Relaxed crystal structures

Bi2MgSnO6 (R3), relaxed in r2SCANh:
{"group": "R3", "cell": {"a": 5.691, "c": 14.216}, "sites": [["Bi", "3a", 0, 0, 0], ["Bi", "3a", 0, 0, 0.5], ["Mg", "3a", 0, 0, 0.2176], ["Sn", "3a", 0, 0, 0.7138], ["O", "9b", 0.1065, 0.3624, 0.2803], ["O", "9b", 0.1083, 0.7537, 0.7799]]}

ZrSn(BO3)2 (R-3), relaxed in r2SCANh:
{"group": "R-3", "cell": {"a": 5.031, "c": 16.554}, "sites": [["Zr", "3a", 0, 0, 0], ["Sn", "3b", 0, 0, 0.5], ["B", "6c", 0, 0, 0.2594], ["O", "18f", 0.0382, 0.4239, 0.408]]}

HgSn(BO3)2 (R-3), relaxed in r2SCANh:
{"group": "R-3", "cell": {"a": 4.88, "c": 15.923}, "sites": [["Hg", "3a", 0, 0, 0], ["Sn", "3b", 0, 0, 0.5], ["B", "6c", 0, 0, 0.2405], ["O", "18f", 0.0328, 0.2961, 0.2418]]}

CaTi2SnO6 (Amm2), relaxed in r2SCANh:
{"group": "Amm2", "cell": {"a": 3.701, "b": 7.481, "c": 9.218}, "sites": [["Ca", "2a", 0, 0, 0], ["Ti", "4e", 0.5, 0.2487, 0.2808], ["Sn", "2a", 0, 0, 0.4964], ["O", "2b", 0.5, 0, 0.3656], ["O", "2b", 0.5, 0, 0.8196], ["O", "4d", 0, 0.238, 0.3479], ["O", "4e", 0.5, 0.1966, 0.0981]]}

CaLa2SnO6 (R-3), relaxed in r2SCANh:
{"group": "R-3", "cell": {"a": 5.941, "c": 14.119}, "sites": [["Ca", "3a", 0, 0, 0], ["La", "6c", 0, 0, 0.2634], ["Sn", "3b", 0, 0, 0.5], ["O", "18f", 0.0329, 0.4113, 0.2521]]}

MgSn(BO3)2 (R-3), relaxed in r2SCANh:
{"group": "R-3", "cell": {"a": 4.701, "c": 14.899}, "sites": [["Mg", "3a", 0, 0, 0], ["Sn", "3b", 0, 0, 0.5], ["B", "6c", 0, 0, 0.248], ["O", "18f", 0.003, 0.2936, 0.2484]]}
